Relaxed structures from a DFT study of these cases:
- tetrakis(tert-butoxo)hafnium adsorbed on a full inhibitor layer of trimethoxy(propyl)silane (bound by Si(nPr)(OMe)3 + H* → SiC5H13O2* + CH4O; 2.5 per nm²) on amorphous HfO2 with 6.7 OH per nm²
- the reaction O-[C5H13O2Si]* + Hf(OtBu)4 → O-Hf(OtBu)3* + [C5H13O2Si]OtBu* (Hf(OtBu)4 = tetrakis(tert-butoxo)hafnium) at a full inhibitor layer of trimethoxy(propyl)silane (bound by Si(nPr)(OMe)3 + H* → SiC5H13O2* + CH4O; 2.5 per nm²) on amorphous HfO2 with 6.7 OH per nm²
- the reaction O-H* + Hf(OtBu)4 → O-Hf(OtBu)3* + tBuOH (Hf(OtBu)4 = tetrakis(tert-butoxo)hafnium) at a full inhibitor layer of trimethoxy(propyl)silane (bound by Si(nPr)(OMe)3 + H* → SiC5H13O2* + CH4O; 2.5 per nm²) on amorphous HfO2 with 6.7 OH per nm²
- tetrakis(tert-butoxo)hafnium adsorbed on a full inhibitor layer of trimethoxy(propyl)silane (bound by Si(nPr)(OMe)3 + H* → SiC5H13O2* + CH4O; 2.5 per nm²), less one molecule per cell, on amorphous HfO2 with 6.7 OH per nm²
- the reaction O-H* + Hf(OtBu)4 → O-Hf(OtBu)3* + tBuOH (Hf(OtBu)4 = tetrakis(tert-butoxo)hafnium) at a full inhibitor layer of trimethoxy(propyl)silane (bound by Si(nPr)(OMe)3 + H* → SiC5H13O2* + CH4O; 2.5 per nm²), less one molecule per cell, on amorphous HfO2 with 6.7 OH per nm²
- the reaction O-[C5H13O2Si]* + Hf(OtBu)4 → O-Hf(OtBu)3* + [C5H13O2Si]OtBu* (Hf(OtBu)4 = tetrakis(tert-butoxo)hafnium) at a full inhibitor layer of trimethoxy(propyl)silane (bound by Si(nPr)(OMe)3 + H* → SiC5H13O2* + CH4O; 2.5 per nm²), less one molecule per cell, on amorphous HfO2 with 6.7 OH per nm²

They can include metastable forms and reference structures, such as a clean host or a free molecule. Learned potentials proposed many of the starting structures, and made any amorphous part.

A slab (C10H38Hf28O67Si2), relaxed in r2SCAN+rVV10 with the first 49 atoms held:
145
Lattice="11.0452 0 0 -0.3012 10.8186 0 0 0 30" pbc="T T F"
H 3.936 6.808 6
O 4.147 7.473 6.655
H 0.503 1.544 7.021
H 2.618 3.776 7.005
O 1.034 0.885 7.479
O 1.971 3.436 7.627
H 6.892 8.544 7.691
O 1.544 9.102 7.87
O 9.528 8.735 8.066
Hf 3.057 7.979 8.209
H 4.377 10.627 8.22
O 2.018 6.307 8.3
O 4.565 9.685 8.312
O 6.901 8.257 8.61
Hf -0.088 9.996 8.559
O 10.165 4.413 8.75
Hf 2.333 1.742 8.914
O 4.261 1.958 8.916
Hf 1.026 4.792 8.981
H 6.879 6.044 8.958
O 9.872 0.572 9.287
O 6.962 5.309 9.578
O 7.571 2.533 9.751
Hf 8.725 8.243 9.782
O 1.72 0.124 9.932
Hf 5.617 9.168 10.042
O 1.548 3.061 10.13
Hf 8.717 4.309 10.109
O 3.958 7.954 10.117
Hf 5.618 2.347 10.356
O 9.403 6.454 10.389
O 10.53 9.066 10.431
O 5.564 0.263 10.567
Hf 8.797 1.012 10.78
O 7.66 9.826 10.836
O 0.983 5.385 10.872
O 5.046 4.194 10.951
O 6.887 7.56 10.973
O 9.74 2.813 11.216
Hf 6.206 5.764 11.69
O 1.466 8.172 11.661
Hf 0.733 10.249 11.7
Hf -0.152 6.857 11.828
Hf 0.517 3.438 11.92
O 7.726 4.499 11.956
O 4.279 2.079 12.061
O 6.846 1.814 12.203
Hf 3.387 7.977 12.179
O 5.192 9.052 12.168
O 9.963 0.163 12.262
O 0.983 1.476 12.342
O 4.17 6.116 12.326
O 10.299 5.029 12.59
O 2.813 10.18 12.564
Hf 5.16 0.307 12.652
Hf 3.999 4.009 12.722
O 9.414 8.095 12.777
Hf 7.386 8.683 12.751
O 2.083 3.821 13.181
O 6.778 6.865 13.479
O 6.684 10.448 13.495
Hf 7.458 3.129 13.628
O 5.726 4.207 13.597
O 0.462 9.909 13.726
O 0.386 6.861 13.901
Hf 10.798 1.073 13.993
O 8.862 1.737 14.241
O 3.022 8.11 14.238
O -0.073 3.158 14.266
O 4.422 0.283 14.55
Hf 10.208 5.148 14.572
Hf 10.165 8.593 14.739
Hf 2.274 10.105 14.722
O 8.26 4.708 14.767
H 5.689 5.005 14.792
O 7.973 8.767 14.835
O 3.172 5.152 15.002
Hf 7.93 0.133 15.128
O 1.574 1.223 15.096
O 6.589 1.868 15.162
Hf 1.871 3.337 15.21
Hf 7.408 6.724 15.443
Hf 1.918 6.804 15.359
O 9.647 10.529 15.394
O 3.873 2.824 15.505
O 9.468 6.845 15.616
O 5.76 5.465 15.7
O 0.731 5.063 15.835
O 0.972 8.59 15.853
Hf 4.999 1.311 16.229
O 3.076 10.469 16.663
O 6.31 10.63 16.687
Hf 4.211 4.709 16.775
O 6.38 7.902 16.767
H 6.22 9.653 16.861
H 8.411 3.684 16.985
O 2.961 6.507 17.151
H 5.615 7.488 17.184
O 2.351 3.689 17.331
H 9.697 4.895 17.293
H 0.171 10.678 17.306
O 5.33 3.037 17.518
C 8.743 4.492 17.639
O 7.778 5.554 17.625
H 1.695 4.314 17.662
H 3.218 7.193 17.782
H 5.87 3.16 18.308
O 5.163 5.68 18.334
Si 2.954 10.413 18.256
H 9.328 0.24 18.429
C 0.114 10.642 18.396
O 4.565 0.613 18.494
H 10.356 1.678 18.532
H 8.517 8.095 18.492
H 8.882 4.104 18.647
H -0.031 9.585 18.645
H 1.823 1.416 18.786
O 3.31 8.912 18.828
C 10.255 0.635 18.853
Si 6.66 5.713 18.882
C 1.733 0.34 18.994
H 6.245 1.06 19.573
H 9.598 6.1 19.586
C 8.412 7.921 19.567
H 6.252 7.976 19.553
C 5.164 1.007 19.719
O 6.82 4.332 19.792
C 7.046 7.275 19.834
H 10.537 7.56 19.84
H 10.156 0.63 19.943
H 4.788 1.986 20.025
H 8.451 8.906 20.042
H 1.725 0.243 20.088
C 9.582 7.082 20.064
H 3.231 7.35 20.137
H 1.76 8.35 20.104
C 2.852 8.37 20.064
H 4.957 0.273 20.501
H 8.601 3.756 20.7
H 6.92 7.096 20.91
H 3.231 8.944 20.915
C 7.592 4.104 20.951
H 9.528 6.926 21.146
H 7.103 3.329 21.547
H 7.683 5.006 21.563

A slab (C26H74Hf29O71Si2), relaxed in r2SCAN+rVV10 with the first 49 atoms held:
202
Lattice="11.0452 0 0 -0.3012 10.8186 0 0 0 35" pbc="T T F"
H 3.936 6.808 6
O 4.147 7.473 6.655
H 0.503 1.544 7.021
H 2.618 3.776 7.005
O 1.034 0.885 7.479
O 1.971 3.436 7.627
H 6.892 8.544 7.691
O 1.544 9.102 7.869
O 9.528 8.735 8.066
Hf 3.057 7.979 8.209
H 4.377 10.627 8.22
O 2.018 6.307 8.3
O 4.565 9.685 8.311
O 6.901 8.257 8.61
Hf -0.088 9.996 8.559
O 10.165 4.413 8.75
Hf 2.333 1.742 8.914
O 4.261 1.958 8.916
Hf 1.026 4.792 8.981
H 6.879 6.044 8.958
O 9.872 0.572 9.287
O 6.962 5.309 9.578
O 7.571 2.533 9.751
Hf 8.725 8.243 9.782
O 1.72 0.124 9.932
Hf 5.617 9.168 10.042
O 1.548 3.061 10.13
Hf 8.717 4.309 10.109
O 3.958 7.954 10.117
Hf 5.618 2.347 10.356
O 9.403 6.454 10.389
O 10.53 9.066 10.431
O 5.564 0.263 10.567
Hf 8.797 1.012 10.78
O 7.66 9.826 10.836
O 0.983 5.385 10.872
O 5.046 4.194 10.951
O 6.887 7.56 10.973
O 9.74 2.813 11.216
Hf 6.206 5.764 11.69
O 1.466 8.172 11.661
Hf 0.733 10.249 11.7
Hf -0.152 6.857 11.828
Hf 0.517 3.438 11.92
O 7.726 4.499 11.956
O 4.279 2.079 12.061
O 6.846 1.814 12.203
Hf 3.387 7.977 12.179
O 5.192 9.052 12.168
O 9.96 0.192 12.266
O 0.996 1.498 12.346
O 4.193 6.143 12.366
O 10.278 5.047 12.602
O 2.784 10.197 12.565
Hf 5.175 0.311 12.652
Hf 4.04 3.933 12.817
O 9.42 8.123 12.807
Hf 7.393 8.675 12.756
O 2.064 4.066 13.143
O 6.849 6.852 13.481
O 6.722 10.455 13.478
Hf 7.44 3.176 13.584
O 5.788 4.364 13.623
O 0.431 9.926 13.727
O 0.396 6.86 13.917
Hf 10.772 1.09 13.989
O -0.049 3.176 14.198
O 2.99 8.116 14.242
O 8.845 1.791 14.314
O 4.484 0.095 14.555
Hf 10.253 5.152 14.591
O 3.829 2.745 14.677
Hf 2.248 10.101 14.72
Hf 10.154 8.627 14.758
O 8.278 4.735 14.85
H 5.475 5.375 14.898
O 7.913 8.74 14.891
O 6.479 1.884 14.966
Hf 7.873 0.184 15.137
O 1.538 1.256 15.052
Hf 1.901 3.368 15.083
O 3.167 5.2 15.232
Hf 7.511 6.673 15.428
Hf 1.908 6.828 15.376
O 9.586 10.547 15.39
O 9.542 6.853 15.639
O 5.634 5.835 15.776
O 0.75 5.009 15.875
O 0.96 8.648 15.856
Hf 4.781 1.549 15.971
O 2.941 10.79 16.627
O 6.537 0.063 16.711
H 6.36 3.556 16.685
O 5.474 3.334 16.989
H 8.243 3.732 17
Hf 4.222 5.054 17.042
O 2.892 3.292 17.071
H 0.747 1.428 17.223
O 2.998 6.849 17.166
O 7.069 7.705 17.268
H 6.589 8.535 17.355
O 7.571 5.557 17.634
H 6.255 10.682 17.65
H 3.156 7.608 17.743
H 2.356 3.112 17.848
C 8.22 4.333 17.914
H -0.047 10.735 17.863
Si 3.201 0.017 18.22
C 0.518 0.931 18.169
H 9.486 1.554 18.207
H 9.264 4.49 18.211
H 9.722 6.526 18.161
H -0.051 8.344 18.236
H 9.502 9.206 18.151
O 4.551 1.012 18.357
H 7.698 3.781 18.7
C 10.375 1.602 18.844
Si 7.478 6.89 18.81
C 10.066 8.519 18.794
O 3.155 9.319 18.765
O 4.62 5.462 18.92
C 1.786 0.904 19.036
H 10.581 2.654 19.049
C 9.346 7.175 18.959
H 8.077 9.977 19.109
H 1.598 3.945 19.182
H 1.568 5.71 19.218
H 2.117 1.924 19.259
H 5.865 2.157 19.449
H 4.218 2.788 19.391
H 6.54 10.817 19.391
C 4.815 1.877 19.466
O 6.434 8.037 19.526
H 1.668 8.127 19.548
H 0.105 4.78 19.598
C 1.192 4.809 19.705
H 10.132 1.122 19.794
H 9.727 6.735 19.882
C 2.595 8.607 19.862
C 7.341 10.24 19.863
H 1.578 0.491 20.028
H 0.122 9.947 19.992
C 10.418 9.178 20.123
O 7.104 5.756 20.165
H 3.309 7.839 20.161
H 9.044 4.984 20.305
H 4.587 1.373 20.405
H 4.79 9.924 20.402
C 6.73 9.009 20.539
H 8.112 0.089 20.585
H 9.568 9.636 20.615
H 2.4 9.255 20.719
H -0.22 8.438 20.816
C 8.147 5.124 20.905
Hf 4.889 5.333 20.916
C 5.405 9.424 21.149
H 7.793 4.15 21.226
C 1.615 4.763 21.169
O 3.005 4.955 21.246
H 1.862 2.622 21.339
H 8.519 7.984 21.273
H 1.105 6.842 21.473
H 4.897 8.541 21.511
H 6.469 1.188 21.59
O 5.674 3.683 21.611
H 0.212 3.179 21.68
C 7.599 8.42 21.651
C 1.273 3.415 21.802
H 8.405 5.722 21.786
H 7.874 2.196 21.939
H 10.848 5.715 21.872
C 0.883 5.873 21.922
H 5.565 10.099 21.991
H 7.032 7.647 22.167
C 6.943 1.8 22.351
O 4.968 6.599 22.438
H 7.866 9.199 22.37
H 4.228 1.715 22.623
H 2.596 7.723 22.711
C 6.01 2.93 22.771
H 1.506 3.431 22.868
H 1.177 5.899 22.971
H 3.727 9.031 23.094
H 7.192 1.164 23.204
C 4.725 2.351 23.359
C 3.314 8.087 23.443
H 7.757 4.015 23.473
H 4.036 3.15 23.63
C 4.405 7.035 23.677
C 6.733 3.814 23.791
H 3.099 5.317 23.75
H 6.224 4.768 23.896
H 5.93 8.53 24.046
H 4.935 1.749 24.247
C 3.776 5.851 24.417
H 2.78 8.282 24.375
C 5.518 7.644 24.529
H 6.326 6.925 24.676
H 6.774 3.322 24.765
H 4.533 5.154 24.771
H 3.214 6.2 25.286
H 5.131 7.933 25.509

A slab (C26H74Hf29O71Si2), relaxed in r2SCAN+rVV10 with the first 49 atoms held:
202
Lattice="11.0452 0 0 -0.3012 10.8186 0 0 0 35" pbc="T T F"
H 3.936 6.808 6
O 4.147 7.473 6.655
H 0.503 1.544 7.021
H 2.618 3.776 7.005
O 1.034 0.885 7.479
O 1.971 3.436 7.627
H 6.892 8.544 7.691
O 1.544 9.102 7.869
O 9.528 8.735 8.066
Hf 3.057 7.979 8.209
H 4.377 10.627 8.22
O 2.018 6.307 8.3
O 4.565 9.685 8.311
O 6.901 8.257 8.61
Hf -0.088 9.996 8.559
O 10.165 4.413 8.75
Hf 2.333 1.742 8.914
O 4.261 1.958 8.916
Hf 1.026 4.792 8.981
H 6.879 6.044 8.958
O 9.872 0.572 9.287
O 6.962 5.309 9.578
O 7.571 2.533 9.751
Hf 8.725 8.243 9.782
O 1.72 0.124 9.932
Hf 5.617 9.168 10.042
O 1.548 3.061 10.13
Hf 8.717 4.309 10.109
O 3.958 7.954 10.117
Hf 5.618 2.347 10.356
O 9.403 6.454 10.389
O 10.53 9.066 10.431
O 5.564 0.263 10.567
Hf 8.797 1.012 10.78
O 7.66 9.826 10.836
O 0.983 5.385 10.872
O 5.046 4.194 10.951
O 6.887 7.56 10.973
O 9.74 2.813 11.216
Hf 6.206 5.764 11.69
O 1.466 8.172 11.661
Hf 0.733 10.249 11.7
Hf -0.152 6.857 11.828
Hf 0.517 3.438 11.92
O 7.726 4.499 11.956
O 4.279 2.079 12.061
O 6.846 1.814 12.203
Hf 3.387 7.977 12.179
O 5.192 9.052 12.168
O 9.96 0.192 12.266
O 0.996 1.5 12.35
O 4.202 6.145 12.382
Hf 5.176 0.312 12.646
O 10.276 5.046 12.598
O 2.783 10.192 12.559
Hf 4.055 3.934 12.84
O 9.413 8.117 12.805
Hf 7.388 8.671 12.756
O 2.067 4.062 13.15
O 6.826 6.849 13.487
O 6.726 10.456 13.472
Hf 7.434 3.182 13.575
O 5.798 4.335 13.629
O 0.427 9.925 13.723
O 0.39 6.859 13.912
Hf 10.773 1.091 13.991
O -0.053 3.179 14.201
O 2.997 8.113 14.248
O 8.848 1.79 14.319
O 4.483 0.087 14.546
Hf 10.251 5.151 14.585
O 3.81 2.728 14.724
Hf 2.241 10.094 14.713
O 8.272 4.746 14.846
Hf 10.147 8.623 14.756
O 7.904 8.727 14.886
O 6.489 1.883 14.974
H 5.053 6.071 15.027
Hf 7.883 0.181 15.128
O 1.526 1.258 15.063
Hf 1.904 3.365 15.088
O 3.204 5.248 15.205
Hf 7.507 6.655 15.424
Hf 1.89 6.823 15.374
O 9.587 10.537 15.386
O 9.54 6.851 15.64
O 0.958 8.652 15.845
O 0.753 5.021 15.863
O 5.51 6.169 15.885
Hf 4.81 1.508 15.971
H 6.264 3.594 16.563
O 2.937 10.748 16.615
O 6.54 0.13 16.706
O 5.401 3.382 16.934
H 8.143 3.628 16.881
O 2.747 3.452 17.141
Hf 4.184 5.09 17.096
H 0.674 1.397 17.233
O 2.857 6.802 17.243
O 7.257 7.713 17.336
H 6.516 8.311 17.462
H 6.178 10.435 17.513
O 7.549 5.468 17.573
H 2.044 3.579 17.789
C 8.162 4.207 17.807
H 3.017 7.586 17.784
H -0.1 10.696 17.881
H 9.216 4.327 18.082
H 9.607 8.973 18.066
Si 3.176 0.01 18.206
C 0.47 0.892 18.181
H 9.799 6.3 18.225
H 0.05 8.112 18.233
O 4.508 1.038 18.301
H 9.432 1.503 18.29
H 7.639 3.662 18.595
Si 7.553 6.738 18.813
C 10.157 8.323 18.757
O 3.195 9.333 18.784
C 10.344 1.554 18.894
C 1.757 0.882 19.02
O 4.656 5.449 18.955
C 9.423 6.995 18.985
H 8.084 9.713 18.983
H 10.552 2.607 19.099
H 2.096 1.909 19.184
H 6.536 10.543 19.239
H 1.634 5.6 19.315
C 4.825 1.867 19.422
H 5.881 2.121 19.381
H 4.241 2.788 19.388
H 1.719 3.824 19.408
O 6.43 7.77 19.602
H 1.733 8.121 19.59
C 7.355 10.013 19.732
H 0.204 4.654 19.783
H 10.138 1.069 19.851
C 1.291 4.719 19.861
H 9.785 6.596 19.934
C 2.664 8.602 19.885
H 0.188 9.818 19.892
H 1.568 0.492 20.026
O 7.227 5.549 20.129
C 10.48 9.058 20.053
H 9.146 4.722 20.18
H 3.39 7.833 20.15
H 4.615 1.338 20.353
H 4.859 9.805 20.424
H 7.824 10.736 20.399
C 6.777 8.833 20.515
H 9.619 9.545 20.496
C 8.281 4.887 20.821
H -0.174 8.362 20.8
H 2.486 9.238 20.756
Hf 5.028 5.288 20.947
H 7.912 3.924 21.156
H 8.604 7.859 21.226
C 5.484 9.296 21.157
C 1.756 4.753 21.312
O 3.142 4.966 21.334
H 6.511 1.086 21.453
H 2.009 2.617 21.51
O 5.762 3.595 21.593
H 1.253 6.839 21.564
C 7.698 8.31 21.619
H 4.963 8.436 21.554
H 8.595 5.476 21.691
H 7.951 2.041 21.807
H 0.381 3.184 21.932
C 1.447 3.419 21.993
H -0.048 5.727 22.012
C 1.033 5.884 22.042
H 5.693 9.978 21.981
C 7.017 1.658 22.224
H 7.159 7.563 22.198
H 7.991 9.128 22.284
O 5.181 6.489 22.516
H 4.311 1.622 22.587
C 6.123 2.794 22.712
H 2.863 7.679 22.813
H 7.269 0.985 23.048
H 1.736 3.453 23.045
H 1.343 5.939 23.086
C 4.849 2.219 23.327
H 4.007 8.944 23.29
H 7.913 3.826 23.389
C 3.573 7.989 23.579
H 4.189 3.022 23.654
C 6.899 3.626 23.737
H 3.282 5.232 23.828
C 4.643 6.907 23.771
H 6.409 4.583 23.899
H 5.079 1.58 24.183
H 6.209 8.356 24.152
C 3.997 5.719 24.49
H 3.025 8.141 24.511
C 5.782 7.468 24.621
H 6.969 3.096 24.69
H 6.574 6.726 24.741
H 4.741 4.984 24.794
H 3.476 6.057 25.389
H 5.416 7.746 25.613

A slab (C26H74Hf29O71Si2), relaxed in r2SCAN+rVV10 with the first 49 atoms held:
202
Lattice="11.0452 0 0 -0.3012 10.8186 0 0 0 35" pbc="T T F"
H 3.936 6.808 6
O 4.147 7.473 6.655
H 0.503 1.544 7.021
H 2.618 3.776 7.005
O 1.034 0.885 7.479
O 1.971 3.436 7.627
H 6.892 8.544 7.691
O 1.544 9.102 7.869
O 9.528 8.735 8.066
Hf 3.057 7.979 8.209
H 4.377 10.627 8.22
O 2.018 6.307 8.3
O 4.565 9.685 8.311
O 6.901 8.257 8.61
Hf -0.088 9.996 8.559
O 10.165 4.413 8.75
Hf 2.333 1.742 8.914
O 4.261 1.958 8.916
Hf 1.026 4.792 8.981
H 6.879 6.044 8.958
O 9.872 0.572 9.287
O 6.962 5.309 9.578
O 7.571 2.533 9.751
Hf 8.725 8.243 9.782
O 1.72 0.124 9.932
Hf 5.617 9.168 10.042
O 1.548 3.061 10.13
Hf 8.717 4.309 10.109
O 3.958 7.954 10.117
Hf 5.618 2.347 10.356
O 9.403 6.454 10.389
O 10.53 9.066 10.431
O 5.564 0.263 10.567
Hf 8.797 1.012 10.78
O 7.66 9.826 10.836
O 0.983 5.385 10.872
O 5.046 4.194 10.951
O 6.887 7.56 10.973
O 9.74 2.813 11.216
Hf 6.206 5.764 11.69
O 1.466 8.172 11.661
Hf 0.733 10.249 11.7
Hf -0.152 6.857 11.828
Hf 0.517 3.438 11.92
O 7.726 4.499 11.956
O 4.279 2.079 12.061
O 6.846 1.814 12.203
Hf 3.387 7.977 12.179
O 5.192 9.052 12.168
O 9.983 0.195 12.25
O 1.016 1.503 12.368
O 4.207 6.145 12.38
O 2.798 10.188 12.548
Hf 5.142 0.301 12.633
O 10.265 5.038 12.579
Hf 4.053 3.944 12.844
O 9.404 8.131 12.793
Hf 7.375 8.667 12.762
O 2.063 4.059 13.155
O 6.837 6.837 13.48
O 6.705 10.459 13.483
Hf 7.446 3.183 13.569
O 5.799 4.314 13.638
O 0.442 9.938 13.723
O 0.404 6.848 13.881
Hf 10.782 1.089 13.995
O -0.049 3.171 14.201
O 3.002 8.133 14.249
O 8.849 1.771 14.28
O 4.453 0.142 14.545
Hf 10.242 5.138 14.56
Hf 10.145 8.623 14.73
Hf 2.243 10.085 14.736
O 3.802 2.743 14.75
O 8.268 4.728 14.839
O 7.871 8.715 14.908
H 5.032 6.165 15.01
Hf 7.86 0.183 15.128
O 1.524 1.258 15.141
O 6.557 1.914 15.085
Hf 1.905 3.382 15.102
O 3.223 5.297 15.152
O 9.566 10.519 15.346
Hf 7.512 6.646 15.433
Hf 1.883 6.82 15.356
O 9.535 6.837 15.55
O 0.743 5.034 15.841
O 0.927 8.643 15.815
O 5.495 6.264 15.866
Hf 4.832 1.53 15.976
H 6.262 3.663 16.51
O 6.097 10.772 16.649
O 2.976 10.522 16.679
H 5.653 9.932 16.818
O 5.409 3.442 16.899
H 8.207 3.56 16.891
H 10.189 2.054 17.113
Hf 4.211 5.157 17.084
O 2.684 3.658 17.163
O 2.788 6.764 17.25
O 7.365 7.627 17.397
H -0.209 10.578 17.355
H 10.705 6.798 17.525
O 7.614 5.414 17.557
H 7.116 8.536 17.579
H 1.956 3.982 17.709
H 9.867 8.305 17.736
H 8.991 0.963 17.831
H 1.425 1.968 17.765
C 8.302 4.188 17.778
H 9.372 4.37 17.939
C 9.964 1.438 17.99
H 2.753 7.381 17.986
O 4.201 1.368 18.139
Si 2.942 0.23 18.151
C 0.026 0.421 18.22
C 10.383 7.51 18.285
H 1.13 8.686 18.275
C 1.359 1.128 18.456
H 7.888 3.67 18.644
H 7.254 10.218 18.633
H 9.86 2.108 18.849
O 4.714 5.562 18.911
Si 7.629 6.621 18.855
C 0.539 8.107 18.98
H 5.514 2.612 19.117
H 10.524 10.616 19.08
H 8.749 9.414 19.185
C 4.581 2.092 19.314
H 1.235 5.305 19.322
C 9.447 6.821 19.268
O 2.945 9.934 19.294
H 1.176 7.34 19.427
H 1.378 1.575 19.458
H 1.847 3.65 19.546
H 9.872 5.843 19.506
C 7.822 9.889 19.507
H 3.813 2.824 19.571
H 5.173 9.836 19.684
O 6.717 7.707 19.769
H 0.224 8.764 19.794
H 0.191 4.043 20.015
C 1.214 4.427 19.972
H 4.712 1.387 20.131
O 7.157 5.364 20.08
H 8.09 10.791 20.064
H 9.495 7.363 20.215
C 6.998 8.968 20.394
C 5.63 9.569 20.636
C 2.473 9.948 20.633
H 1.53 10.496 20.728
H 6.791 1.571 20.847
H 8.913 4.577 20.876
Hf 4.99 5.367 20.92
H 2.314 8.919 20.955
H 5.002 8.826 21.122
O 3.063 5.241 21.234
C 8.063 5.202 21.171
H 3.216 10.403 21.289
H 5.684 10.453 21.27
C 1.75 4.76 21.364
H 8.434 6.158 21.539
H 0.948 6.77 21.501
H 8.777 8.493 21.575
H 7.974 2.597 21.652
H 2.394 2.731 21.74
O 5.492 3.668 21.748
C 7.727 8.754 21.721
C 7.135 1.923 21.818
H 7.536 4.711 21.981
H 10.863 5.506 22.005
C 0.865 5.818 22.027
H 4.382 1.302 22.053
C 1.761 3.487 22.21
H 0.753 3.08 22.321
H 7.228 7.961 22.269
H 7.702 9.671 22.314
H 7.497 1.067 22.39
O 5.352 6.668 22.356
C 6.013 2.641 22.572
C 4.884 1.68 22.942
H 1.148 5.969 23.068
H 3.66 8.574 23.118
H 2.164 3.699 23.202
H 5.314 9.142 23.403
H 5.264 0.829 23.511
H 4.139 2.197 23.549
H 3.04 6.219 23.648
H 7.422 3.87 23.709
C 5.039 7.012 23.702
C 4.542 8.456 23.752
C 6.581 3.199 23.88
H 4.249 5.047 24.157
C 3.945 6.091 24.237
H 7.063 7.587 24.259
H 5.813 3.738 24.435
H 6.936 2.377 24.505
H 6.705 5.87 24.482
C 6.296 6.875 24.564
H 4.27 8.732 24.774
H 3.725 6.316 25.283
H 6.058 7.066 25.613
